Computed properties of CdInClBr2 (Cmcm)

This crystal was built from CaInClBr2 (Cmcm; itself a constructed crystal) by replacing Ca by Cd.

How was it computed?
We optimised the atoms and lattice with plane-wave HSE06 in our DFT code, keeping the symmetry. For comparison we relaxed it with r2SCAN (our DFT code) and the machine-learned potential PET-OMat-S.

Computing times, on virtual CPUs of a shared Intel Xeon server
Method | k-points | One run
HSE06 (our DFT code) | 5×5×2 | 2.8 min on 2 CPUs
r2SCAN (our DFT code) | 7×7×3 | 4.2 min on 1 CPU
r2SCAN (our DFT code, second run) | 7×7×3 | 1.8 min on 4 CPUs
LC-ωPBE (our DFT code) | 4×4×2 | 3.2 min on 2 CPUs
PET-OMat-S | n/a | under 1 s on 1 CPU
One run is the wall time to compute the 10-atom cell from scratch, at fixed geometry with those k-points, plus any analysis of its bands, orbitals and charges, which differs between methods. Semilocal runs correct the energies, forces and stresses of HSE06 (our DFT code) and LC-ωPBE (our DFT code) for a coarse k-mesh, and a single run's time leaves them out.

The formation energy's elemental references include the Br2 molecule.

What does the calculation predict?
Property | Method and value
Band gap (eV) | HSE06 gives 3.43, r2SCAN gives 2.89
Formation energy (eV/atom) | HSE06 gives −0.996, r2SCAN gives −1.109, PET-OMat-S gives −1.006
Volume per atom (Å³) | HSE06 gives 30.50, r2SCAN gives 29.59, PET-OMat-S gives 31.03
Harmonic-mean electron mass (m_e) | r2SCAN gives 0.638
Harmonic-mean hole mass (m_e) | r2SCAN gives 1.22

In HSE06 the gap is indirect. LC-ωPBE typically makes a semiconductor's gap 4.5 eV too wide. The hybrid LC-ωPBE in our DFT code disagrees on the band gap, giving 7.85 eV. Local-orbital LDA in the program CP2K disagrees on the volume per atom, giving 27.02 Å³.

What is known of its stability?
At 0 K, HSE06 finds no imaginary vibration at the zone centre, though PET-OMat-S finds it unstable against strain.

Where are the atoms?
data_CdInClBr2
_symmetry_space_group_name_H-M 'Cmcm'
_symmetry_Int_Tables_number 63
_cell_length_a 4.051
_cell_length_b 14.526
_cell_length_c 10.365
_cell_angle_alpha 90
_cell_angle_beta 90
_cell_angle_gamma 90
loop_
_atom_site_label
_atom_site_fract_x
_atom_site_fract_y
_atom_site_fract_z
Cl1 0 0.0599 0.25
Cd1 0 0 0
Br1 0 0.3742 0.0461
In1 0 0.7152 0.25